Relaxed structures from a DFT study of interstitial Li at the threading screw (c-type) dislocation in GaN (P63mc)

They can include metastable forms and reference structures, such as a clean host or a free molecule. Learned potentials proposed many of the starting structures, and made any amorphous part.

The defect in the dipole's cell (Ga336LiN336, charge +1), relaxed in r2SCAN:
673
Lattice="17.5781 -19.2567 2.5678 20.6375 19.2567 -2.5087 0 0 10.3674" pbc="T T T"
N 15.373 13.312 -1.401
N 16.964 10.539 -1.344
N 23.313 10.562 -1.304
N 24.896 13.328 -1.293
N 20.138 10.553 -1.246
N 18.543 13.316 -1.194
N 21.721 13.324 -1.164
N 20.114 16.084 -0.952
N 23.292 16.092 -0.994
Ga 13.75 8.696 -0.923
Ga 26.52 8.729 -0.883
Ga 15.343 11.454 -0.808
Ga 15.344 5.949 -0.662
Ga 24.92 5.987 -0.672
Ga 16.94 8.703 -0.688
Ga 23.328 8.727 -0.666
Ga 24.925 11.476 -0.732
Ga 20.134 8.717 -0.6
Ga 18.535 11.458 -0.624
Ga 21.731 11.469 -0.6
Ga 16.932 14.206 -0.578
Ga 18.539 5.964 -0.511
Ga 21.73 5.978 -0.511
Ga 20.129 14.21 -0.464
Ga 23.323 14.22 -0.512
N 4.252 3.24 -0.253
Ga 16.951 3.213 -0.329
Ga 20.14 3.226 -0.277
Ga 23.32 3.244 -0.34
Ga 18.521 16.951 -0.244
Ga 21.708 16.962 -0.227
Ga 12.197 0.462 0.017
Ga 15.382 0.467 -0.01
Ga 18.563 0.471 0.004
Ga 21.73 0.484 0.016
Ga 24.868 0.514 -0.004
N 32.825 3.223 0.03
N 7.498 3.229 0.055
N 9.264 0.388 0.232
Ga 2.64 2.288 0.23
Ga 5.832 2.285 0.35
Ga 23.367 -2.266 0.384
Ga 34.479 2.273 0.399
N 28.199 -3.214 0.471
Ga 13.823 -2.282 0.48
N 9.054 5.949 0.498
N 31.231 5.965 0.495
Ga 26.53 -2.246 0.615
N 29.58 3.208 0.683
N 10.62 8.702 0.69
N 29.656 8.73 0.744
Ga 24.965 -5.027 0.783
N 8.946 -3.146 0.774
Ga 31.281 2.377 0.774
N 10.741 3.213 0.803
N 7.429 -5.926 0.919
Ga 12.242 -5.021 0.908
Ga 10.633 -2.243 0.936
Ga 9.053 2.383 0.869
Ga 7.396 5.03 0.869
Ga 32.889 5.055 0.868
N 28.061 5.966 0.941
Li 30.994 -0.482 0.977
N 12.223 5.944 0.967
N 13.793 8.697 1.033
Ga 10.65 -7.767 1.144
Ga 26.558 -7.801 1.077
N 31.341 -3.123 1.134
Ga 8.986 7.775 1.145
N 26.485 8.731 1.072
N 15.389 11.444 1.145
Ga 28.121 -5.042 1.183
N 24.899 11.496 1.223
N 5.813 -3.165 1.313
Ga 29.703 5.043 1.336
N 15.372 5.921 1.294
N 24.903 5.954 1.284
N 16.964 8.689 1.266
N 23.314 8.72 1.287
N 18.553 11.465 1.329
Ga 29.738 -7.796 1.44
Ga 9.062 -4.983 1.362
N 13.8 3.137 1.434
N 26.494 3.172 1.351
Ga 10.584 5.022 1.386
N 18.551 5.934 1.443
N 21.729 5.948 1.443
N 20.138 8.707 1.353
N 21.725 11.48 1.353
N 16.974 14.226 1.373
N 23.309 14.252 1.442
Ga 7.477 -7.769 1.5
N 34.509 -3.162 1.513
Ga 12.164 7.784 1.531
N 20.138 14.236 1.488
Ga 29.602 -2.337 1.563
N 16.971 3.166 1.628
N 23.329 3.184 1.617
Ga 28.112 7.81 1.553
Ga 13.756 10.533 1.64
Ga 31.321 -5.031 1.669
N 7.163 -0.372 1.659
N 28.204 0.345 1.715
N 20.151 3.18 1.678
Ga 26.522 10.568 1.717
N 18.549 16.994 1.707
N 21.714 17.001 1.726
Ga 5.877 -5.031 1.783
N 4.166 -0.392 1.803
N 32.839 -0.345 1.843
Ga 26.524 5.057 1.827
Ga 15.347 7.781 1.834
Ga 15.367 13.254 1.831
Ga 7.398 -2.253 1.885
N 1.026 -0.411 1.851
N 36.069 -0.412 1.918
N 15.411 0.395 1.946
Ga 28.111 2.286 1.867
Ga 13.752 5.026 1.864
Ga 24.929 7.811 1.851
Ga 16.95 10.525 1.886
Ga 23.334 10.559 1.925
Ga 24.93 13.318 1.934
N 29.479 -0.308 2.027
N 12.249 0.289 1.973
N 18.585 0.419 1.96
N 21.768 0.426 1.972
N 24.963 0.414 1.959
Ga 18.543 7.79 1.993
Ga 21.737 7.805 2
Ga 20.14 10.545 1.984
Ga 18.545 13.283 2.034
Ga 32.903 -2.288 2.149
Ga 12.23 2.218 2.05
Ga 16.948 5.041 2.094
Ga 23.334 5.061 2.087
Ga 21.736 13.3 2.065
Ga 4.252 -2.281 2.185
N 2.623 2.35 2.186
Ga 20.142 5.052 2.161
Ga 23.326 16.056 2.233
N 15.405 -16.025 2.313
N 18.616 -16.021 2.251
N 17.014 -2.336 2.276
N 20.205 -2.326 2.261
N 23.406 -2.323 2.343
Ga 8.806 0.343 2.305
Ga 15.379 2.288 2.314
Ga 24.929 2.314 2.288
N 5.808 2.379 2.299
Ga 20.133 16.038 2.276
N 13.835 -2.361 2.431
Ga 18.56 2.3 2.395
Ga 21.745 2.309 2.397
N 34.45 2.351 2.361
N 17.007 -13.286 2.506
N 20.215 -13.284 2.509
N 18.612 -5.07 2.483
N 21.809 -5.064 2.532
N 18.611 -10.548 2.606
N 17.012 -7.811 2.63
N 20.212 -7.807 2.615
N 15.417 -5.08 2.583
N 26.637 -2.344 2.596
Ga 2.608 0.461 2.587
Ga 5.721 0.473 2.581
N 13.802 -13.282 2.663
N 23.427 -13.291 2.688
N 15.407 -10.548 2.687
N 21.816 -10.547 2.682
N 25.005 -5.055 2.738
Ga 17.001 -0.453 2.698
Ga 20.175 -0.445 2.702
Ga 23.356 -0.434 2.733
Ga 34.51 0.448 2.687
Ga 37.669 0.454 2.667
N 31.26 2.496 2.723
Ga 17.029 -16.972 2.803
N 13.812 -7.815 2.797
N 23.412 -7.804 2.753
Ga 13.844 -0.459 2.75
Ga 26.545 -0.436 2.759
N 8.967 2.269 2.824
N 7.424 5.059 2.822
N 32.863 5.117 2.822
N 25.016 -10.555 2.912
N 12.201 -10.537 2.918
N 12.231 -5.091 2.86
N 10.678 -2.422 2.895
Ga 31.564 0.684 2.929
N 26.599 -7.806 3.032
Ga 18.611 -3.201 2.977
Ga 21.794 -3.192 3.014
Ga 4.208 3.212 2.974
Ga 15.429 -14.219 3.134
Ga 18.615 -14.219 3.061
Ga 21.797 -14.221 3.145
N 10.609 -7.771 3.101
N 28.192 -5.071 3.143
Ga 15.441 -3.209 3.065
Ga 10.717 -0.535 3.104
N 9.032 7.766 3.103
Ga 17.021 -11.466 3.24
Ga 20.204 -11.465 3.239
Ga 17.026 -5.959 3.203
Ga 20.204 -5.953 3.181
Ga 24.987 -3.175 3.188
Ga 15.433 -8.714 3.344
Ga 18.614 -8.711 3.256
Ga 21.795 -8.709 3.321
Ga 23.383 -5.948 3.309
N 9.009 -4.991 3.323
Ga 7.381 3.179 3.268
Ga 32.93 3.27 3.274
N 10.629 4.97 3.348
N 29.635 5.053 3.294
Ga 13.835 -11.455 3.395
Ga 23.384 -11.471 3.4
N 29.785 -7.8 3.396
Ga 13.852 -5.971 3.384
Ga 12.301 -3.239 3.362
Ga 24.97 -8.719 3.535
N 7.433 -7.755 3.457
N 29.901 -2.499 3.49
N 12.205 7.752 3.489
N 28.068 7.803 3.51
Ga 12.24 -8.699 3.574
Ga 26.545 -5.965 3.605
N 31.413 -5.081 3.617
N 13.791 10.528 3.596
Ga 10.652 -11.457 3.693
Ga 10.655 -5.931 3.727
N 5.844 -4.981 3.741
Ga 28.157 -3.256 3.736
Ga 8.981 5.923 3.722
Ga 31.292 5.967 3.723
N 26.488 10.566 3.673
N 7.429 -2.172 3.844
N 27.969 2.26 3.814
N 13.797 4.985 3.821
N 26.465 5.043 3.782
N 15.378 7.763 3.79
N 24.897 7.802 3.805
N 16.966 10.535 3.839
N 15.378 13.3 3.784
Ga 9.063 -8.69 3.905
Ga 28.149 -8.719 3.864
Ga 29.605 3.254 3.933
N 18.554 7.779 3.946
Ga 10.573 8.694 3.918
N 20.14 10.55 3.937
N 23.314 10.562 3.879
N 24.896 13.328 3.89
Ga 29.746 -5.974 4.025
Ga 9.08 -3.164 3.978
Ga 29.711 -0.687 4.043
N 12.243 2.176 3.995
Ga 10.567 3.137 3.996
N 16.967 5.012 4.048
N 23.306 5.039 4.04
N 21.726 7.794 3.953
Ga 29.701 8.729 3.971
N 18.549 13.309 3.987
N 21.723 13.322 4.019
Ga 7.478 -5.928 4.146
N 32.985 -2.258 4.092
N 4.255 -2.233 4.14
N 20.14 5.027 4.115
N 24.874 2.282 4.239
Ga 12.155 5.929 4.194
Ga 28.099 5.988 4.175
N 20.12 16.081 4.232
N 23.295 16.092 4.19
N 15.383 2.247 4.268
N 18.558 2.265 4.349
Ga 13.75 8.695 4.261
Ga 26.518 8.734 4.301
Ga 31.388 -3.309 4.387
N 21.727 2.275 4.35
Ga 15.345 11.447 4.376
Ga 5.898 -3.176 4.537
N 2.648 0.501 4.539
N 5.85 0.535 4.513
Ga 15.344 5.948 4.521
Ga 24.918 5.989 4.513
Ga 16.941 8.7 4.496
Ga 23.328 8.727 4.517
Ga 24.925 11.477 4.451
N 34.498 0.481 4.642
N 37.679 0.493 4.619
Ga 26.498 3.256 4.578
Ga 20.135 8.715 4.583
Ga 18.538 11.454 4.559
Ga 21.732 11.468 4.584
Ga 16.939 14.196 4.601
Ga 34.529 -3.237 4.734
N 13.776 -0.508 4.706
N 16.976 -0.49 4.652
N 20.156 -0.482 4.656
N 23.311 -0.479 4.685
N 26.398 -0.48 4.717
Ga 13.743 3.199 4.657
Ga 18.54 5.963 4.673
Ga 21.73 5.978 4.673
Ga 20.131 14.208 4.719
Ga 23.324 14.22 4.671
N 17.011 -16.917 4.76
N 31.317 0.406 4.758
Ga 23.319 3.244 4.844
N 18.598 -3.226 4.931
Ga 7.509 -0.404 4.898
Ga 28.011 0.503 4.922
N 4.251 3.239 4.93
Ga 16.951 3.213 4.855
Ga 20.14 3.225 4.906
Ga 18.526 16.949 4.937
N 18.608 -14.174 5.015
N 15.391 -3.231 5.021
N 21.801 -3.224 4.97
Ga 4.263 -0.45 5.036
Ga 21.711 16.962 4.955
N 15.41 -14.176 5.089
N 21.803 -14.168 5.098
N 20.21 -5.964 5.135
N 25.011 -3.221 5.149
Ga 1.066 -0.464 5.08
Ga 32.928 -0.53 5.123
Ga 36.102 -0.479 5.141
N 10.465 -0.406 5.084
N 17.009 -11.44 5.193
N 20.21 -11.438 5.192
N 18.61 -8.702 5.209
N 17.005 -5.965 5.157
Ga 12.197 0.462 5.201
Ga 15.383 0.467 5.174
Ga 18.564 0.471 5.188
Ga 21.731 0.483 5.2
Ga 24.872 0.514 5.18
N 7.497 3.229 5.239
N 32.829 3.231 5.221
N 13.811 -11.428 5.349
N 15.407 -8.699 5.297
N 21.814 -8.706 5.275
N 13.795 -5.96 5.34
N 23.415 -5.966 5.265
N 12.166 -3.205 5.326
N 23.411 -11.451 5.353
N 9.264 0.388 5.415
Ga 2.639 2.287 5.414
Ga 15.438 -16.052 5.54
Ga 18.612 -16.048 5.479
N 12.199 -8.697 5.53
N 25.013 -8.722 5.491
Ga 17.004 -2.283 5.506
Ga 20.189 -2.278 5.488
Ga 5.832 2.285 5.534
N 10.609 -11.453 5.649
N 26.612 -5.966 5.562
Ga 23.373 -2.266 5.567
Ga 34.476 2.268 5.581
Ga 17.023 -13.296 5.736
Ga 20.2 -13.294 5.739
N 10.59 -5.933 5.686
Ga 18.609 -5.033 5.713
N 28.23 -3.186 5.679
Ga 13.823 -2.282 5.663
N 9.054 5.948 5.681
N 31.235 5.968 5.68
Ga 18.612 -10.541 5.837
N 28.198 -8.729 5.821
Ga 20.204 -7.787 5.845
Ga 15.425 -5.035 5.814
Ga 21.793 -5.031 5.761
Ga 26.544 -2.242 5.807
Ga 13.854 -13.274 5.896
Ga 23.38 -13.304 5.915
Ga 15.433 -10.535 5.919
Ga 21.795 -10.544 5.911
N 9.02 -8.695 5.861
Ga 17.021 -7.786 5.861
Ga 31.269 2.293 5.886
N 29.587 3.219 5.867
N 10.62 8.701 5.874
N 29.657 8.731 5.928
Ga 13.834 -7.785 6.027
Ga 23.387 -7.79 5.982
N 29.791 -5.955 5.982
Ga 24.971 -5.025 5.966
N 8.947 -3.145 5.957
N 10.741 3.213 5.987
Ga 24.978 -10.559 6.14
Ga 12.242 -10.533 6.146
N 7.429 -5.924 6.102
Ga 12.243 -5.019 6.091
Ga 10.633 -2.242 6.119
Ga 9.053 2.383 6.052
Ga 7.396 5.029 6.053
Ga 32.884 5.042 6.061
N 28.067 5.966 6.13
N 12.223 5.943 6.151
N 13.793 8.696 6.217
Ga 10.65 -7.764 6.328
Ga 26.562 -7.795 6.26
N 31.383 -3.169 6.317
Ga 8.986 7.774 6.329
N 26.486 8.731 6.256
N 15.39 11.44 6.33
Ga 28.139 -5.025 6.369
N 16.964 8.687 6.45
N 24.9 11.496 6.406
Ga 9.063 -4.982 6.546
N 5.814 -3.164 6.496
N 26.498 3.171 6.535
Ga 29.713 5.037 6.526
N 15.372 5.92 6.478
N 24.905 5.953 6.467
N 20.139 8.705 6.537
N 23.315 8.719 6.471
N 18.555 11.459 6.513
N 21.726 11.478 6.537
Ga 29.738 -7.797 6.623
N 13.8 3.136 6.618
Ga 10.584 5.022 6.57
N 18.552 5.933 6.627
N 21.731 5.947 6.627
N 16.982 14.211 6.555
N 23.31 14.251 6.626
Ga 7.477 -7.767 6.684
N 34.529 -3.18 6.689
Ga 29.717 -2.238 6.687
Ga 12.164 7.783 6.715
Ga 28.114 7.809 6.738
N 20.14 14.233 6.672
N 7.164 -0.372 6.842
N 16.971 3.166 6.812
N 23.332 3.183 6.801
Ga 13.756 10.531 6.823
Ga 31.324 -5.044 6.859
N 28.24 0.358 6.888
N 20.152 3.179 6.862
Ga 26.523 10.568 6.901
N 18.551 16.989 6.892
N 21.716 17.001 6.91
Ga 5.877 -5.03 6.966
N 1.031 -0.411 7.034
N 4.168 -0.392 6.986
Ga 28.124 2.293 7.044
Ga 13.752 5.026 7.048
Ga 26.527 5.056 7.009
Ga 15.347 7.78 7.018
Ga 24.93 7.811 7.035
Ga 15.368 13.251 7.013
Ga 7.399 -2.253 7.069
N 32.913 -0.399 7.071
N 36.085 -0.416 7.098
N 15.412 0.395 7.129
N 18.586 0.419 7.143
N 24.969 0.413 7.143
Ga 16.951 10.524 7.07
Ga 23.335 10.558 7.109
Ga 24.931 13.318 7.118
N 29.531 -0.302 7.205
N 12.25 0.289 7.156
N 21.77 0.426 7.156
Ga 12.23 2.218 7.234
Ga 18.544 7.789 7.177
Ga 21.738 7.804 7.184
Ga 20.142 10.542 7.168
Ga 18.549 13.276 7.218
Ga 21.738 13.299 7.248
Ga 32.914 -2.326 7.325
Ga 16.949 5.041 7.278
Ga 20.143 5.051 7.345
Ga 23.335 5.06 7.271
N 18.615 -16.022 7.435
Ga 4.253 -2.28 7.368
N 20.204 -2.326 7.444
N 2.623 2.35 7.37
Ga 23.328 16.055 7.417
N 15.404 -16.027 7.496
N 17.014 -2.336 7.46
N 23.404 -2.324 7.525
Ga 8.806 0.343 7.489
Ga 15.379 2.287 7.498
Ga 24.933 2.314 7.472
N 34.453 2.344 7.539
N 5.808 2.379 7.483
Ga 20.137 16.035 7.459
N 13.835 -2.361 7.615
Ga 18.56 2.3 7.579
Ga 21.746 2.309 7.581
N 17.006 -13.287 7.69
N 20.215 -13.285 7.693
N 18.611 -5.07 7.667
N 21.808 -5.064 7.716
N 18.61 -10.548 7.79
N 17.011 -7.811 7.814
N 20.212 -7.807 7.799
N 15.417 -5.08 7.767
N 26.63 -2.346 7.783
Ga 2.611 0.461 7.77
Ga 5.722 0.474 7.764
Ga 31.373 0.507 7.835
Ga 37.675 0.453 7.848
N 13.799 -13.283 7.851
N 23.427 -13.292 7.871
N 15.407 -10.548 7.872
N 21.816 -10.548 7.865
N 23.411 -7.805 7.936
N 25.002 -5.057 7.921
Ga 13.844 -0.459 7.934
Ga 17.002 -0.453 7.882
Ga 20.176 -0.445 7.886
Ga 23.359 -0.434 7.916
Ga 26.554 -0.434 7.938
Ga 34.521 0.448 7.855
N 31.247 2.393 7.861
Ga 17.027 -16.973 7.988
N 13.813 -7.814 7.981
N 12.231 -5.091 8.043
N 8.967 2.269 8.008
N 7.424 5.059 8.006
N 32.853 5.073 8.015
N 25.015 -10.557 8.096
N 12.202 -10.535 8.102
N 10.678 -2.422 8.079
Ga 18.614 -14.22 8.245
N 26.596 -7.812 8.215
Ga 15.441 -3.209 8.249
Ga 18.611 -3.201 8.16
Ga 21.793 -3.192 8.197
Ga 4.208 3.212 8.157
Ga 15.427 -14.221 8.318
Ga 21.797 -14.222 8.329
N 10.609 -7.771 8.285
N 28.186 -5.089 8.324
Ga 10.717 -0.535 8.288
N 9.032 7.765 8.287
Ga 17.02 -11.467 8.424
Ga 20.204 -11.466 8.423
Ga 18.613 -8.711 8.44
Ga 17.026 -5.959 8.387
Ga 20.204 -5.953 8.364
Ga 24.981 -3.176 8.372
Ga 32.883 3.194 8.427
Ga 15.432 -8.714 8.528
Ga 21.794 -8.71 8.505
Ga 23.381 -5.949 8.492
N 9.009 -4.991 8.506
Ga 12.301 -3.239 8.546
Ga 7.381 3.179 8.451
N 10.629 4.97 8.532
N 29.641 5.021 8.485
Ga 13.834 -11.458 8.58
Ga 23.384 -11.472 8.583
N 7.433 -7.754 8.641
N 29.784 -7.803 8.58
Ga 13.852 -5.971 8.568
N 29.892 -2.53 8.627
Ga 24.968 -8.722 8.718
N 12.206 7.752 8.673
N 28.071 7.793 8.694
Ga 12.24 -8.699 8.758
Ga 26.54 -5.972 8.786
N 31.412 -5.089 8.81
N 13.791 10.53 8.779
Ga 10.653 -11.457 8.877
Ga 10.655 -5.931 8.91
N 5.845 -4.981 8.924
Ga 28.155 -3.266 8.873
Ga 8.981 5.923 8.906
Ga 31.292 5.949 8.902
N 26.488 10.563 8.857
Ga 28.147 -8.721 9.047
N 7.429 -2.172 9.028
N 27.969 2.25 9
N 13.797 4.986 9.005
N 26.465 5.038 8.964
N 15.377 7.765 8.973
N 24.897 7.801 8.989
Ga 9.064 -8.69 9.089
Ga 29.643 3.197 9.091
N 18.553 7.781 9.13
N 21.726 7.795 9.137
Ga 10.573 8.695 9.102
Ga 29.743 -5.978 9.209
Ga 9.08 -3.164 9.162
Ga 29.654 -0.739 9.187
N 12.243 2.176 9.179
Ga 10.567 3.137 9.18
N 16.967 5.013 9.232
N 23.306 5.039 9.223
Ga 29.702 8.723 9.154
Ga 7.479 -5.929 9.33
N 33.002 -2.312 9.27
N 4.256 -2.233 9.324
N 20.14 5.028 9.298
N 24.875 2.281 9.423
Ga 12.155 5.93 9.378
Ga 28.105 5.973 9.353
N 15.383 2.247 9.452
N 18.558 2.265 9.533
N 21.727 2.276 9.534
Ga 31.37 -3.307 9.563
Ga 5.899 -3.176 9.721
N 31.331 0.28 9.749
N 2.651 0.502 9.723
N 5.851 0.535 9.697
N 16.975 -0.491 9.836
N 20.155 -0.483 9.84
N 34.544 0.498 9.817
N 37.688 0.492 9.803
Ga 13.743 3.199 9.841
Ga 26.502 3.253 9.761
N 17.011 -16.918 9.945
Ga 34.541 -3.26 9.921
N 13.776 -0.509 9.89
N 23.308 -0.48 9.868
N 26.392 -0.483 9.897
N 18.596 -3.227 10.115
Ga 32.998 -0.53 10.142
Ga 7.509 -0.404 10.082
Ga 28.001 0.505 10.107
N 18.607 -14.175 10.199
N 15.391 -3.232 10.205
N 21.798 -3.225 10.154
Ga 4.265 -0.45 10.22
N 15.409 -14.18 10.272
N 21.803 -14.168 10.282
N 17.004 -5.967 10.341
N 20.208 -5.965 10.318
N 25 -3.225 10.332
Ga 1.072 -0.464 10.264
Ga 36.122 -0.485 10.328
N 10.465 -0.406 10.268
N 17.007 -11.441 10.377
N 20.209 -11.439 10.376
N 18.609 -8.703 10.393
N 23.411 -5.968 10.449
N 23.41 -11.452 10.537
N 13.806 -11.442 10.534
N 15.404 -8.703 10.482
N 21.812 -8.707 10.458
N 13.795 -5.962 10.524
N 12.165 -3.206 10.509
Ga 15.431 -16.055 10.722
Ga 18.611 -16.048 10.663
N 12.199 -8.701 10.715
N 25.01 -8.726 10.674
N 26.601 -5.976 10.744
Ga 17.003 -2.283 10.689
Ga 20.187 -2.278 10.672
N 10.609 -11.465 10.834
Ga 17.02 -13.298 10.919
Ga 20.199 -13.295 10.922
N 10.59 -5.935 10.87
Ga 18.607 -5.034 10.897
Ga 21.791 -5.031 10.945
Ga 18.61 -10.542 11.02
N 9.02 -8.7 11.045
N 28.197 -8.728 11.005
Ga 17.019 -7.789 11.045
Ga 20.203 -7.788 11.029
Ga 15.424 -5.036 10.997
Ga 13.842 -13.295 11.074
Ga 23.379 -13.305 11.098
Ga 15.428 -10.542 11.101
Ga 21.794 -10.545 11.095
Ga 13.833 -7.788 11.211
Ga 23.385 -7.792 11.165
N 29.786 -5.951 11.168
Ga 24.977 -10.562 11.324
Ga 12.24 -10.54 11.329
